Relaxed structures: Fm-3m NaF(100) on P43212 SiO2(001)

5 cells of NaF(100) on 1 of SiO2(001), with [031] along [100]; the film is strained by +4.6% and +4.6% in the plane and −1.5% along its normal. The learned potential PET-MAD placed the film on the substrate, for up to three pairs of terminations. DFT then relaxed up to 6 Å on each side of the interface, with the rest of the substrate held and the rest of the film rigid, and the same atoms of each slab alone.

The interface (40 F, 40 Na, 54 O and 27 Si atoms), relaxed in r2SCAN+rVV10:
161
Lattice="7.5179 0 0 0 7.5179 0 0 0 50.4" pbc="T T F"
O 5.375 6.281 7.005
O 0.592 6.908 7.381
Si 6.454 6.85 7.92
Si 1.914 6.713 8.189
O 0.964 2.485 8.409
O 6.214 0.906 8.451
O 2.409 5.284 8.611
O 2.803 0.404 8.65
Si 7.017 2.239 8.744
O 6.764 6.007 9.333
O 6.081 3.348 9.408
O 3.204 2.929 9.625
Si 3.009 4.482 9.922
Si 2.874 1.401 9.955
Si 6.018 4.818 10.123
O 4.439 5.111 10.333
O 4.156 0.876 10.783
O 1.549 1.097 10.846
O 1.935 4.715 11.094
O 6.809 4.719 11.535
O 6.627 0.901 11.658
Si 0.643 0.648 12.112
Si 5.066 0.898 12.097
Si 0.752 5.071 12.134
O 0.88 6.628 12.537
O 4.701 7.082 12.914
O 4.783 2.212 12.989
O 1.024 1.547 13.384
O 0.942 4.195 13.459
O 4.639 4.649 13.835
Si 1.319 2.858 14.27
Si 4.401 3.117 14.261
Si 4.659 6.199 14.251
O 2.869 2.878 14.686
O 5.971 6.494 15.137
O 3.323 6.575 15.063
O 5.306 2.735 15.533
O 0.436 2.817 15.607
O 0.89 6.638 15.984
Si 6.617 2.44 16.419
Si 2.44 6.617 16.4
Si 6.876 6.876 16.409
O 6.638 0.89 16.834
O 2.817 0.436 17.211
O 2.735 5.306 17.286
O 6.494 5.971 17.681
O 6.575 3.323 17.756
O 2.878 2.869 18.133
Si 2.858 1.319 18.548
Si 3.117 4.401 18.558
Si 6.199 4.659 18.568
O 4.649 4.639 18.983
O 4.195 0.942 19.36
O 1.547 1.024 19.435
O 2.212 4.783 19.83
O 7.082 4.701 19.905
O 6.628 0.88 20.282
Si 0.647 0.638 20.711
Si 5.073 0.688 20.67
Si 0.902 5.07 20.717
O 0.903 6.623 21.127
O 4.725 6.697 21.144
O 4.666 1.767 21.799
O 1.079 1.522 22.001
O 0.933 4.167 22.045
O 4.949 4.326 22.373
Si 4.866 5.93 22.561
Si 1.336 2.859 22.883
Si 4.451 2.89 22.93
O 6.176 6.582 23.218
O 2.886 2.943 23.323
O 3.477 6.205 23.379
O 5.289 2.464 24.244
O 0.427 2.775 24.214
O 1.036 6.283 24.259
Si 2.487 6.885 24.415
Si 6.946 6.485 24.674
Si 6.683 2.107 24.953
O 6.891 0.54 25.217
O 2.922 0.41 25.44
O 6.371 5.367 25.572
F 6.586 2.706 26.44
Na 3.681 2.305 27.124
Na 1.071 4.165 27.446
F 3.29 4.711 27.472
Na 5.334 5.725 27.466
Na 2.566 7.156 27.616
F 4.823 0.395 27.708
Na 7.119 0.751 27.662
F 1.574 1.899 27.679
F 0.512 6.298 27.747
F 4.046 2.554 29.823
F 0.943 4.016 29.825
Na 3.257 4.744 29.764
F 5.539 5.479 29.771
Na 4.771 0.318 29.887
F 7.013 1.05 29.89
Na 1.769 1.807 29.863
Na 6.252 3.257 29.934
Na 0.29 6.259 29.901
F 2.567 7.051 29.88
F 4.786 0.265 32.126
Na 7.042 1.013 32.132
F 1.773 1.776 32.119
Na 4.014 2.526 32.107
F 6.274 3.279 32.136
Na 1.022 4.026 32.109
F 3.268 4.771 32.084
Na 5.512 5.529 32.089
F 0.262 6.275 32.126
Na 2.532 7.026 32.115
Na 4.779 0.262 34.374
F 7.035 1.014 34.374
Na 1.772 1.766 34.374
F 4.028 2.517 34.374
Na 6.283 3.269 34.374
F 1.02 4.021 34.374
Na 3.276 4.773 34.374
F 5.531 5.524 34.374
Na 0.269 6.276 34.374
F 2.524 7.028 34.374
F 4.779 0.262 36.612
Na 7.035 1.014 36.612
F 1.772 1.766 36.612
Na 4.028 2.517 36.612
F 6.283 3.269 36.612
Na 1.02 4.021 36.612
F 3.276 4.773 36.612
Na 5.531 5.524 36.612
F 0.269 6.276 36.612
Na 2.524 7.028 36.612
Na 4.779 0.262 38.851
F 7.035 1.014 38.851
Na 1.772 1.766 38.851
F 4.028 2.517 38.851
Na 6.283 3.269 38.851
F 1.02 4.021 38.851
Na 3.276 4.773 38.851
F 5.531 5.524 38.851
Na 0.269 6.276 38.851
F 2.524 7.028 38.851
F 4.783 0.259 41.108
Na 7.042 1.009 41.111
F 1.776 1.762 41.108
Na 4.035 2.513 41.111
F 6.287 3.266 41.108
Na 1.028 4.017 41.111
F 3.279 4.769 41.108
Na 5.538 5.52 41.111
F 0.272 6.273 41.108
Na 2.531 7.024 41.111
Na 4.78 0.263 43.354
F 7.035 1.014 43.384
Na 1.773 1.766 43.354
F 4.028 2.517 43.384
Na 6.283 3.27 43.354
F 1.02 4.021 43.384
Na 3.276 4.773 43.354
F 5.531 5.524 43.384
Na 0.269 6.277 43.354
F 2.524 7.028 43.384

The strained slab of Fm-3m NaF(100) alone (40 F and 40 Na atoms), relaxed in r2SCAN+rVV10:
80
Lattice="7.5179 0 0 0 7.5179 0 0 0 30.24" pbc="T T F"
F 4.779 0.232 7.223
F 1.773 1.74 7.22
F 6.281 3.241 7.217
Na 1.016 3.993 7.248
F 3.276 4.746 7.22
F 0.27 6.255 7.217
Na 2.528 7.002 7.25
Na 7.039 0.982 7.25
Na 4.028 2.492 7.251
Na 5.531 5.498 7.251
Na 4.78 0.238 9.496
F 7.039 0.989 9.498
Na 1.775 1.74 9.493
F 4.027 2.491 9.499
Na 6.284 3.243 9.495
F 1.021 3.999 9.496
Na 3.271 4.748 9.493
F 5.535 5.501 9.498
Na 0.271 6.252 9.493
F 2.526 7.006 9.497
F 4.781 0.239 11.756
Na 7.038 0.989 11.754
F 1.774 1.743 11.756
Na 4.027 2.493 11.754
F 6.284 3.245 11.756
Na 1.024 3.995 11.754
F 3.277 4.749 11.755
Na 5.533 5.5 11.753
F 0.272 6.253 11.754
Na 2.524 7.003 11.754
Na 4.783 0.238 14.013
F 7.038 0.99 14.013
Na 1.776 1.741 14.013
F 4.031 2.493 14.013
Na 6.287 3.245 14.013
F 1.024 3.997 14.013
Na 3.279 4.748 14.013
F 5.535 5.5 14.013
Na 0.272 6.252 14.013
F 2.528 7.004 14.013
F 4.783 0.238 16.251
Na 7.038 0.99 16.251
F 1.776 1.741 16.251
Na 4.031 2.493 16.251
F 6.287 3.245 16.251
Na 1.024 3.997 16.251
F 3.279 4.748 16.251
Na 5.535 5.5 16.251
F 0.272 6.252 16.251
Na 2.528 7.004 16.251
Na 4.783 0.238 18.49
F 7.038 0.99 18.49
Na 1.776 1.741 18.49
F 4.031 2.493 18.49
Na 6.287 3.245 18.49
F 1.024 3.997 18.49
Na 3.279 4.748 18.49
F 5.535 5.5 18.49
Na 0.272 6.252 18.49
F 2.528 7.004 18.49
F 4.786 0.234 20.747
Na 7.045 0.985 20.75
F 1.779 1.738 20.747
Na 4.038 2.489 20.75
F 6.29 3.241 20.747
Na 1.031 3.992 20.75
F 3.283 4.745 20.747
Na 5.542 5.496 20.75
F 0.276 6.249 20.747
Na 2.535 7 20.75
Na 4.783 0.238 22.993
F 7.038 0.989 23.023
Na 1.776 1.742 22.993
F 4.031 2.493 23.023
Na 6.287 3.245 22.993
F 1.024 3.997 23.023
Na 3.28 4.749 22.993
F 5.535 5.5 23.023
Na 0.273 6.253 22.993
F 2.528 7.004 23.023

The interface (40 F, 40 Na, 54 O and 27 Si atoms), relaxed in r2SCAN+rVV10:
161
Lattice="7.5179 0 0 0 7.5179 0 0 0 50.4" pbc="T T F"
O 5.362 2.46 6.747
O 1.408 6.568 7.054
O 4.327 6.55 7.069
Si 3.007 6.715 7.822
Si 6.203 2.048 7.924
Si 0.092 6.738 7.875
O 6.999 0.648 8.152
O 2.707 0.671 8.516
O 6.93 5.551 8.63
O 2.679 5.613 9.027
O 6.626 2.971 9.168
O 2.98 3.033 9.613
Si 6.444 4.473 9.771
Si 2.875 1.45 9.896
Si 3.311 4.554 10.045
O 4.925 4.738 10.202
O 4.233 0.964 10.648
O 1.582 1.106 10.805
O 7.46 4.637 10.996
O 2.582 4.826 11.473
O 6.636 0.861 11.589
Si 0.655 0.649 12.032
Si 5.082 0.899 12.017
Si 1.095 5.084 12.052
O 0.88 6.628 12.454
O 4.701 7.082 12.831
O 4.783 2.212 12.905
O 1.024 1.547 13.3
O 0.942 4.195 13.375
O 4.639 4.649 13.752
Si 1.319 2.858 14.187
Si 4.401 3.117 14.177
Si 4.659 6.199 14.168
O 2.869 2.878 14.602
O 3.323 6.575 14.979
O 5.971 6.494 15.054
O 5.306 2.735 15.449
O 0.436 2.817 15.524
O 0.89 6.638 15.901
Si 6.617 2.44 16.336
Si 2.44 6.617 16.316
Si 6.876 6.876 16.326
O 6.638 0.89 16.751
O 2.817 0.436 17.128
O 2.735 5.306 17.203
O 6.494 5.971 17.598
O 6.575 3.323 17.673
O 2.878 2.869 18.05
Si 2.858 1.319 18.465
Si 3.117 4.401 18.475
Si 6.199 4.659 18.484
O 4.649 4.639 18.9
O 4.195 0.942 19.277
O 1.547 1.024 19.352
O 2.212 4.783 19.747
O 7.082 4.701 19.821
O 6.628 0.88 20.198
Si 0.643 0.664 20.624
Si 5.086 1.087 20.599
Si 0.901 5.09 20.633
O 0.862 6.643 21.042
O 4.83 2.566 21.188
O 4.642 7.464 21.651
O 1.049 1.601 21.864
O 0.993 4.26 22.017
O 4.569 4.912 22.316
Si 4.512 3.314 22.59
Si 1.426 2.879 22.772
Si 4.34 6.417 22.818
O 3.015 2.909 23.055
O 2.775 6.628 23.259
O 5.601 2.839 23.646
O 5.253 6.742 24.1
O 0.661 2.817 24.169
O 0.359 6.695 24.24
Si 1.827 6.119 24.435
Si 6.689 2.762 24.877
Si 6.505 7.159 24.993
O 6.568 1.179 25.37
O 2.334 5.294 25.606
O 6.497 3.789 26.018
F 6.391 6.404 26.381
Na 0.995 4.3 27.302
Na 3.545 5.982 27.635
Na 5.349 2.853 27.751
F 4.616 0.667 27.881
Na 2.44 1.526 27.94
F 3.225 3.694 27.915
F 1.521 6.927 27.888
Na 6.976 0.32 27.985
F 0.313 2.286 28.032
F 3.931 5.981 30.039
Na 4.624 0.725 30.12
F 5.439 3.043 30.074
Na 3.118 3.776 30.104
F 0.843 4.573 30.123
Na 1.623 6.757 30.105
F 2.421 1.498 30.189
Na 0.188 2.345 30.181
Na 6.156 5.257 30.204
F 6.854 7.482 30.153
Na 6.906 0.014 32.394
F 4.652 0.751 32.386
Na 2.4 1.507 32.402
F 0.136 2.272 32.406
Na 5.39 3.004 32.371
F 3.146 3.775 32.379
Na 0.895 4.532 32.39
F 6.14 5.264 32.408
Na 3.89 6.02 32.365
F 1.646 6.771 32.384
F 6.903 0.008 34.645
Na 4.648 0.76 34.645
F 2.393 1.511 34.645
Na 0.137 2.263 34.645
F 5.4 3.015 34.645
Na 3.144 3.767 34.645
F 0.889 4.519 34.645
Na 6.152 5.27 34.645
F 3.896 6.022 34.645
Na 1.641 6.774 34.645
Na 6.903 0.008 36.884
F 4.648 0.76 36.884
Na 2.393 1.511 36.884
F 0.137 2.263 36.884
Na 5.4 3.015 36.884
F 3.144 3.767 36.884
Na 0.889 4.519 36.884
F 6.152 5.27 36.884
Na 3.896 6.022 36.884
F 1.641 6.774 36.884
F 6.903 0.008 39.122
Na 4.648 0.76 39.122
F 2.393 1.511 39.122
Na 0.137 2.263 39.122
F 5.4 3.015 39.122
Na 3.144 3.767 39.122
F 0.889 4.519 39.122
Na 6.152 5.27 39.122
F 3.896 6.022 39.122
Na 1.641 6.774 39.122
Na 6.91 0.012 41.382
F 4.652 0.763 41.38
Na 2.4 1.516 41.382
F 0.141 2.267 41.38
Na 5.407 3.019 41.382
F 3.148 3.77 41.38
Na 0.896 4.523 41.382
F 6.155 5.274 41.38
Na 3.903 6.026 41.382
F 1.644 6.777 41.38
Na 4.648 0.759 43.625
Na 0.138 2.263 43.625
Na 3.145 3.766 43.625
Na 6.152 5.27 43.625
Na 1.641 6.773 43.625
F 6.903 0.008 43.656
F 2.393 1.512 43.656
F 5.4 3.015 43.656
F 0.889 4.519 43.656
F 3.896 6.022 43.656
